Relaxed structures from a DFT study of the aqueous cleavage of the Si-N bond of Si(OSiH3)(NH2)2-NHSiH3 (a cluster model of silicon oxynitride) by HF2⁻; 3 further explicit waters

They can include metastable forms and fragments. Learned potentials proposed many of the starting structures.

The reactants' complex (2 F, 18 H, 3 N, 4 O and 3 Si atoms, charge -1, singlet), relaxed in B3LYP-D4 in a continuum of water:
30
pbc="F F F"
N 0.395 1.521 -0.27
Si -0.363 0.306 0.641
N -0.495 -1.088 -0.496
O 0.437 -0.313 1.914
Si 1.85 -0.646 2.694
N -1.882 0.78 1.223
Si -2.561 0.484 2.797
F -1.835 -0.635 -2.728
F 1.81 -1.721 -1.587
O 0.474 -1.323 -3.882
O -1.442 1.951 -2.556
O 3.117 0.474 -1.23
H 0.437 2.452 0.145
H 1.295 1.297 -0.712
H -0.89 -1.913 -0.031
H -1.101 -0.893 -1.352
H 1.747 -0.151 4.085
H 2.975 0.025 1.998
H 2.064 -2.112 2.695
H -2.481 1.295 0.575
H -1.811 1.189 3.866
H -3.957 0.981 2.773
H -2.555 -0.965 3.122
H 3.495 0.423 -0.34
H -0.408 -1.066 -3.515
H 1.022 -1.488 -3.077
H -0.796 1.933 -1.818
H -1.644 0.987 -2.686
H 0.456 -1.382 -0.889
H 2.648 -0.401 -1.359

The products' complex (2 F, 18 H, 3 N, 4 O and 3 Si atoms, charge -1, singlet), relaxed in B3LYP-D4 in a continuum of water:
30
pbc="F F F"
N 0.439 -2.597 1.335
Si -0.378 -1.428 0.342
N 1.276 -0.337 0.316
O -0.264 -1.444 -1.33
Si -1.187 -2.085 -2.526
N 0.738 2.111 -1.355
Si -0.707 2.008 -2.302
F -1.813 -2.378 0.305
F 0.371 1.233 2.606
O 0.63 3.487 1.378
O 0.647 -1.103 3.866
O -1.196 -0.166 1.054
H 1.449 -2.705 1.272
H -0.001 -3.507 1.452
H 1.483 0.076 1.233
H 2.102 -0.853 0.003
H -1.319 -3.558 -2.393
H -0.508 -1.794 -3.812
H -2.543 -1.481 -2.56
H 0.693 2.678 -0.497
H -0.492 1.028 -3.394
H -1.13 3.29 -2.939
H -1.815 1.562 -1.426
H 1.146 0.461 -0.337
H -0.192 3.977 1.521
H 0.512 2.63 1.881
H 0.537 -1.693 3.084
H 0.568 -0.197 3.477
H 1.599 2.334 -1.856
H -0.645 0.451 1.602

An intermediate (2 F, 18 H, 3 N, 4 O and 3 Si atoms, charge -1, singlet), relaxed in B3LYP-D4 in a continuum of water:
30
pbc="F F F"
N -0.29 -1.342 -1.292
Si -0.806 -0.591 0.191
N -0.708 1.169 -0.698
O -2.441 -0.294 0.433
Si -3.626 -1.106 1.226
N 0.308 -0.045 1.399
Si 0.927 -0.978 2.707
F 1.928 1.829 -1.492
F -0.904 -2.139 0.974
O 2.546 -0.765 -1.35
O 0.949 1.44 -3.895
O 2.029 2.594 1
H -0.467 -0.887 -2.185
H -0.443 -2.344 -1.382
H -1.019 1.911 -0.065
H 0.248 1.422 -1.015
H -3.296 -1.304 2.659
H -3.902 -2.428 0.608
H -4.858 -0.282 1.136
H -1.322 1.218 -1.515
H 1.88 -0.106 3.448
H -0.115 -1.416 3.673
H 1.677 -2.194 2.291
H 0.744 0.874 1.297
H 2.417 0.213 -1.393
H 1.615 -1.091 -1.301
H 1.339 1.596 -2.995
H 0.702 0.503 -3.893
H 2.05 2.316 0.044
H 2.838 2.229 1.385

An intermediate (2 F, 18 H, 3 N, 4 O and 3 Si atoms, charge -1, singlet), relaxed in B3LYP-D4 in a continuum of water:
30
pbc="F F F"
N 0.026 0.258 -1.642
Si 0.607 -1.003 -0.441
N -0.337 -2.368 -0.07
O 2.047 -0.57 0.275
Si 3.64 -0.899 0.028
N -0.281 0.04 0.955
Si 0.372 -0.135 2.607
F -2.636 0.186 -1.927
F 1.405 -1.836 -1.709
O -3.171 -0.396 0.519
O -2.395 2.814 -1.401
O -0.055 2.509 -0.143
H 0.513 0.21 -2.54
H 0.128 1.236 -1.229
H -1.07 -2.401 0.631
H -0.24 -3.24 -0.58
H 4.103 -0.36 -1.275
H 4.393 -0.238 1.12
H 3.902 -2.358 0.074
H -1.307 -0.124 0.93
H 1.47 0.835 2.788
H -0.725 0.178 3.554
H 0.832 -1.519 2.836
H -0.163 1.065 0.672
H -3.013 -0.169 -0.446
H -3.677 0.348 0.873
H -1.509 2.802 -0.936
H -2.546 1.866 -1.63
H -1.011 0.161 -1.83
H 0.699 3.11 -0.065

An intermediate (2 F, 18 H, 3 N, 4 O and 3 Si atoms, charge -1, singlet), relaxed in B3LYP-D4 in a continuum of water:
30
pbc="F F F"
N -0.082 0.38 1.74
Si -0.226 1.111 0.165
N -1.717 1.578 -0.54
O 1.188 1.18 -0.764
Si 1.994 2.445 -1.443
N -0.487 -0.735 -0.616
Si -0.018 -0.934 -2.332
F 0.015 2.695 0.785
F 0.941 -2.368 1.049
O -1.387 -3.187 1.984
O 2.99 -0.925 0.276
O -2.572 -0.63 2.479
H 0.367 -0.538 1.796
H 0.283 0.985 2.473
H -1.46 -1.024 -0.465
H -2.082 2.517 -0.422
H 1.053 3.399 -2.08
H 2.892 1.883 -2.48
H 2.816 3.165 -0.439
H 0.07 -1.411 -0.038
H 1.425 -1.226 -2.398
H -0.782 -2.085 -2.874
H -0.367 0.279 -3.097
H -2.358 0.973 -1.04
H -0.5 -2.904 1.641
H -1.857 -2.345 2.16
H 2.268 -1.528 0.596
H -1.712 -0.185 2.221
H 2.497 -0.181 -0.114
H -3.194 -0.386 1.778
